Relaxed structures from a DFT study of these cases, among others:
- a bilayer of H-WSTe (S-W-Te from the bottom) on MoSe2 in AbA BaB stacking; sites lettered from the bottom, anions in capitals, strained to a common lattice
- a bilayer of H-WSTe (S-W-Te from the bottom) on MoSe2 in AbA CbC stacking; sites lettered from the bottom, anions in capitals, strained to a common lattice
- a bilayer of H-WSTe (S-W-Te from the bottom) on MoSe2 midway between AbA BaB and AbA CbC stacking; sites lettered from the bottom, anions in capitals, strained to a common lattice
- a bilayer of H-WSTe (S-W-Te from the bottom) on MoSe2 in AbA AcA stacking; sites lettered from the bottom, anions in capitals, strained to a common lattice
- a bilayer of H-WSTe (S-W-Te from the bottom) on MoSe2 sliding from AbA BaB to AbA CbC stacking; sites lettered from the bottom, anions in capitals, strained to a common lattice
- a bilayer of H-WSTe (S-W-Te from the bottom) on MoSe2 with its upper layer shifted 1/6 of the cell's long diagonal from AbA AcA stacking; sites lettered from the bottom, anions in capitals, strained to a common lattice
- a bilayer of H-WSTe (S-W-Te from the bottom) on MoSe2 with its upper layer shifted 5/12 of the cell's long diagonal from AbA AcA stacking; sites lettered from the bottom, anions in capitals, strained to a common lattice
- a bilayer of H-WSTe (S-W-Te from the bottom) on MoSe2 with its upper layer shifted 7/12 of the cell's long diagonal from AbA AcA stacking; sites lettered from the bottom, anions in capitals, strained to a common lattice

They can include metastable forms, forms that only their symmetry keeps from distorting, and reference structures, such as a clean host or a free molecule. Many lattices were held, and may come from another functional.

A free-standing sheet (1 Mo, 1 S, 2 Se, 1 Te and 1 W atoms), relaxed in r2SCAN+rVV10:
6
Lattice="2.8804 -1.663 0 2.8804 1.663 0 0 0 24" pbc="T T F"
Se 0 0 6.78
Mo 1.92 0 8.433
Se 0 0 10.086
S 0 0 13.828
W 3.84 0 15.314
Te 0 0 17.219

A free-standing sheet (1 Mo, 1 S, 2 Se, 1 Te and 1 W atoms), relaxed in r2SCAN+rVV10 with the layers' lateral shift held:
6
Lattice="2.8804 -1.663 0 2.8804 1.663 0 0 0 24" pbc="T T F"
Se 0.003 0 6.902
Mo 1.92 0 8.555
Se 5.758 0 10.208
S 0.963 0 13.707
W 4.801 0 15.192
Te 0.957 0 17.098

A free-standing sheet (1 Mo, 1 S, 2 Se, 1 Te and 1 W atoms), relaxed in r2SCAN+rVV10:
6
Lattice="2.8804 -1.663 0 2.8804 1.663 0 0 0 24" pbc="T T F"
Se 0 0 7.063
Mo 1.92 0 8.715
Se 0 0 10.369
S 1.92 0 13.546
W 0 0 15.033
Te 1.92 0 16.937

A free-standing sheet (1 Mo, 1 S, 2 Se, 1 Te and 1 W atoms), relaxed in r2SCAN+rVV10 with the layers' lateral shift held:
6
Lattice="2.8804 -1.663 0 2.8804 1.663 0 0 0 24" pbc="T T F"
Se 5.759 0 7.04
Mo 1.92 0 8.693
Se 0.001 0 10.347
S 2.399 0 13.568
W 0.48 0 15.055
Te 2.402 0 16.959

A free-standing sheet (1 Mo, 1 S, 2 Se, 1 Te and 1 W atoms), relaxed in r2SCAN+rVV10 with the layers' lateral shift held:
6
Lattice="2.8804 -1.663 0 2.8804 1.663 0 0 0 24" pbc="T T F"
Se 5.76 0 7.017
Mo 1.921 0 8.67
Se 0 0 10.323
S 2.88 0 13.591
W 0.96 0 15.077
Te 2.881 0 16.982

A free-standing sheet (1 Mo, 1 S, 2 Se, 1 Te and 1 W atoms), relaxed in r2SCAN+rVV10 with the layers' lateral shift held:
6
Lattice="2.8804 -1.663 0 2.8804 1.663 0 0 0 24" pbc="T T F"
Se 0.001 0 7.034
Mo 1.921 0 8.687
Se 5.76 0 10.34
S 3.361 0 13.575
W 1.44 0 15.06
Te 3.36 0 16.966

A free-standing sheet (1 Mo, 1 S, 2 Se, 1 Te and 1 W atoms), relaxed in r2SCAN+rVV10:
6
Lattice="2.8804 -1.663 0 2.8804 1.663 0 0 0 24" pbc="T T F"
Se 0 0 7.06
Mo 1.92 0 8.714
Se 0 0 10.366
S 3.84 0 13.549
W 1.92 0 15.034
Te 3.84 0 16.939

A free-standing sheet (1 Mo, 1 S, 2 Se, 1 Te and 1 W atoms), relaxed in r2SCAN+rVV10 with the layers' lateral shift held:
6
Lattice="2.8804 -1.663 0 2.8804 1.663 0 0 0 24" pbc="T T F"
Se 5.758 0 6.895
Mo 1.92 0 8.548
Se 0.003 0 10.202
S 4.798 0 13.713
W 2.88 0 15.199
Te 4.803 0 17.104

A free-standing sheet (1 Mo, 1 S, 2 Se, 1 Te and 1 W atoms), relaxed in rev-vdW-DF2:
6
Lattice="2.8753 -1.6601 0 2.8753 1.6601 0 0 0 24" pbc="T T F"
Se 0 0 6.789
Mo 1.917 0 8.458
Se 0 0 10.129
S 0 0 13.785
W 3.834 0 15.285
Te 0 0 17.211

A free-standing sheet (1 Mo, 1 S, 2 Se, 1 Te and 1 W atoms), relaxed in rev-vdW-DF2 with the layers' lateral shift held:
6
Lattice="2.8753 -1.6601 0 2.8753 1.6601 0 0 0 24" pbc="T T F"
Se 0.003 0 6.907
Mo 1.917 0 8.576
Se 5.748 0 10.246
S 0.961 0 13.668
W 4.793 0 15.168
Te 0.955 0 17.093

A free-standing sheet (1 Mo, 1 S, 2 Se, 1 Te and 1 W atoms), relaxed in rev-vdW-DF2:
6
Lattice="2.8753 -1.6601 0 2.8753 1.6601 0 0 0 24" pbc="T T F"
Se 0 0 7.067
Mo 1.917 0 8.736
Se 0 0 10.407
S 1.917 0 13.507
W 0 0 15.008
Te 1.917 0 16.933

A free-standing sheet (1 Mo, 1 S, 2 Se, 1 Te and 1 W atoms), relaxed in rev-vdW-DF2 with the layers' lateral shift held:
6
Lattice="2.8753 -1.6601 0 2.8753 1.6601 0 0 0 24" pbc="T T F"
Se 5.749 0 7.044
Mo 1.917 0 8.713
Se 0.001 0 10.384
S 2.395 0 13.53
W 0.479 0 15.031
Te 2.398 0 16.956

A free-standing sheet (1 Mo, 1 S, 2 Se, 1 Te and 1 W atoms), relaxed in rev-vdW-DF2 with the layers' lateral shift held:
6
Lattice="2.8753 -1.6601 0 2.8753 1.6601 0 0 0 24" pbc="T T F"
Se 5.75 0 7.022
Mo 1.917 0 8.691
Se 0 0 10.362
S 2.875 0 13.552
W 0.958 0 15.053
Te 2.876 0 16.978

A free-standing sheet (1 Mo, 1 S, 2 Se, 1 Te and 1 W atoms), relaxed in rev-vdW-DF2 with the layers' lateral shift held:
6
Lattice="2.8753 -1.6601 0 2.8753 1.6601 0 0 0 24" pbc="T T F"
Se 0.001 0 7.043
Mo 1.917 0 8.713
Se 5.749 0 10.382
S 3.355 0 13.531
W 1.437 0 15.031
Te 3.354 0 16.957

A free-standing sheet (1 Mo, 1 S, 2 Se, 1 Te and 1 W atoms), relaxed in rev-vdW-DF2:
6
Lattice="2.8753 -1.6601 0 2.8753 1.6601 0 0 0 24" pbc="T T F"
Se 0 0 7.074
Mo 1.917 0 8.744
Se 0 0 10.413
S 3.834 0 13.5
W 1.917 0 15
Te 3.834 0 16.926

A free-standing sheet (1 Mo, 1 S, 2 Se, 1 Te and 1 W atoms), relaxed in rev-vdW-DF2 with the layers' lateral shift held:
6
Lattice="2.8753 -1.6601 0 2.8753 1.6601 0 0 0 24" pbc="T T F"
Se 5.748 0 6.901
Mo 1.917 0 8.57
Se 0.003 0 10.24
S 4.79 0 13.674
W 2.875 0 15.174
Te 4.795 0 17.099

A free-standing sheet (1 Mo, 1 S, 2 Se, 1 Te and 1 W atoms), relaxed in optB86b-vdW:
6
Lattice="2.8729 -1.6587 0 2.8729 1.6587 0 0 0 24" pbc="T T F"
Se 0 0 6.784
Mo 1.915 0 8.454
Se 0 0 10.125
S 0 0 13.789
W 3.831 0 15.29
Te 0 0 17.216

A free-standing sheet (1 Mo, 1 S, 2 Se, 1 Te and 1 W atoms), relaxed in optB86b-vdW with the layers' lateral shift held:
6
Lattice="2.8729 -1.6587 0 2.8729 1.6587 0 0 0 24" pbc="T T F"
Se 0.003 0 6.9
Mo 1.915 0 8.569
Se 5.743 0 10.24
S 0.96 0 13.673
W 4.788 0 15.174
Te 0.955 0 17.1

A free-standing sheet (1 Mo, 1 S, 2 Se, 1 Te and 1 W atoms), relaxed in optB86b-vdW:
6
Lattice="2.8729 -1.6587 0 2.8729 1.6587 0 0 0 24" pbc="T T F"
Se 0 0 7.062
Mo 1.915 0 8.731
Se 0 0 10.403
S 1.915 0 13.51
W 0 0 15.013
Te 1.915 0 16.938

A free-standing sheet (1 Mo, 1 S, 2 Se, 1 Te and 1 W atoms), relaxed in optB86b-vdW with the layers' lateral shift held:
6
Lattice="2.8729 -1.6587 0 2.8729 1.6587 0 0 0 24" pbc="T T F"
Se 5.744 0 7.037
Mo 1.916 0 8.706
Se 0.001 0 10.377
S 2.393 0 13.536
W 0.478 0 15.038
Te 2.396 0 16.963

A free-standing sheet (1 Mo, 1 S, 2 Se, 1 Te and 1 W atoms), relaxed in optB86b-vdW with the layers' lateral shift held:
6
Lattice="2.8729 -1.6587 0 2.8729 1.6587 0 0 0 24" pbc="T T F"
Se -0.001 0 7.013
Mo 1.916 0 8.682
Se 0 0 10.353
S 2.872 0 13.56
W 0.957 0 15.061
Te 2.874 0 16.987

A free-standing sheet (1 Mo, 1 S, 2 Se, 1 Te and 1 W atoms), relaxed in optB86b-vdW with the layers' lateral shift held:
6
Lattice="2.8729 -1.6587 0 2.8729 1.6587 0 0 0 24" pbc="T T F"
Se 0.001 0 7.033
Mo 1.916 0 8.703
Se 5.745 0 10.373
S 3.353 0 13.54
W 1.436 0 15.041
Te 3.351 0 16.967

A free-standing sheet (1 Mo, 1 S, 2 Se, 1 Te and 1 W atoms), relaxed in optB86b-vdW:
6
Lattice="2.8729 -1.6587 0 2.8729 1.6587 0 0 0 24" pbc="T T F"
Se 0 0 7.063
Mo 1.915 0 8.733
Se 0 0 10.403
S 3.83 0 13.51
W 1.915 0 15.01
Te 3.83 0 16.937

A free-standing sheet (1 Mo, 1 S, 2 Se, 1 Te and 1 W atoms), relaxed in optB86b-vdW with the layers' lateral shift held:
6
Lattice="2.8729 -1.6587 0 2.8729 1.6587 0 0 0 24" pbc="T T F"
Se 5.743 0 6.894
Mo 1.915 0 8.563
Se 0.003 0 10.234
S 4.786 0 13.679
W 2.873 0 15.18
Te 4.791 0 17.106

A free-standing sheet (1 Mo, 1 S, 2 Se, 1 Te and 1 W atoms), relaxed in LDA:
6
Lattice="2.8336 -1.636 0 2.8336 1.636 0 0 0 24" pbc="T T F"
Se 0 0 6.824
Mo 1.889 0 8.475
Se 0 0 10.128
S 0 0 13.778
W 3.778 0 15.263
Te 0 0 17.176

A free-standing sheet (1 Mo, 1 S, 2 Se, 1 Te and 1 W atoms), relaxed in LDA with the layers' lateral shift held:
6
Lattice="2.8336 -1.636 0 2.8336 1.636 0 0 0 24" pbc="T T F"
Se 0.002 0 6.96
Mo 1.889 0 8.612
Se 5.665 0 10.265
S 0.947 0 13.64
W 4.723 0 15.126
Te 0.942 0 17.039

A free-standing sheet (1 Mo, 1 S, 2 Se, 1 Te and 1 W atoms), relaxed in LDA:
6
Lattice="2.8336 -1.636 0 2.8336 1.636 0 0 0 24" pbc="T T F"
Se 0 0 7.153
Mo 1.889 0 8.804
Se 0 0 10.459
S 1.889 0 13.446
W 0 0 14.935
Te 1.889 0 16.847

A free-standing sheet (1 Mo, 1 S, 2 Se, 1 Te and 1 W atoms), relaxed in LDA with the layers' lateral shift held:
6
Lattice="2.8336 -1.636 0 2.8336 1.636 0 0 0 24" pbc="T T F"
Se 5.666 0 7.124
Mo 1.889 0 8.775
Se 0.001 0 10.429
S 2.36 0 13.476
W 0.472 0 14.964
Te 2.363 0 16.876

A free-standing sheet (1 Mo, 1 S, 2 Se, 1 Te and 1 W atoms), relaxed in LDA with the layers' lateral shift held:
6
Lattice="2.8336 -1.636 0 2.8336 1.636 0 0 0 24" pbc="T T F"
Se 5.666 0 7.095
Mo 1.89 0 8.747
Se 0 0 10.4
S 2.833 0 13.505
W 0.944 0 14.992
Te 2.835 0 16.905

A free-standing sheet (1 Mo, 1 S, 2 Se, 1 Te and 1 W atoms), relaxed in LDA with the layers' lateral shift held:
6
Lattice="2.8336 -1.636 0 2.8336 1.636 0 0 0 24" pbc="T T F"
Se 0 0 7.115
Mo 1.889 0 8.767
Se 5.666 0 10.42
S 3.306 0 13.485
W 1.417 0 14.971
Te 3.306 0 16.885

A free-standing sheet (1 Mo, 1 S, 2 Se, 1 Te and 1 W atoms), relaxed in LDA:
6
Lattice="2.8336 -1.636 0 2.8336 1.636 0 0 0 24" pbc="T T F"
Se 0 0 7.159
Mo 1.889 0 8.811
Se 0 0 10.463
S 3.778 0 13.442
W 1.889 0 14.928
Te 3.778 0 16.841

A free-standing sheet (1 Mo, 1 S, 2 Se, 1 Te and 1 W atoms), relaxed in LDA with the layers' lateral shift held:
6
Lattice="2.8336 -1.636 0 2.8336 1.636 0 0 0 24" pbc="T T F"
Se 5.666 0 6.948
Mo 1.889 0 8.599
Se 0.002 0 10.252
S 4.721 0 13.653
W 2.833 0 15.139
Te 4.724 0 17.052

A free-standing sheet (1 Mo, 1 S, 2 Se, 1 Te and 1 W atoms), relaxed in r2SCAN+rVV10 with the layers' lateral shift held:
6
Lattice="2.8804 -1.663 0 2.8804 1.663 0 0 0 24" pbc="T T F"
Se 2.88 1.659 6.97
Mo 1.92 0 8.623
Se 2.881 -1.659 10.277
S 2.88 0.412 13.639
W 0.96 0.416 15.124
Te 2.881 0.419 17.03
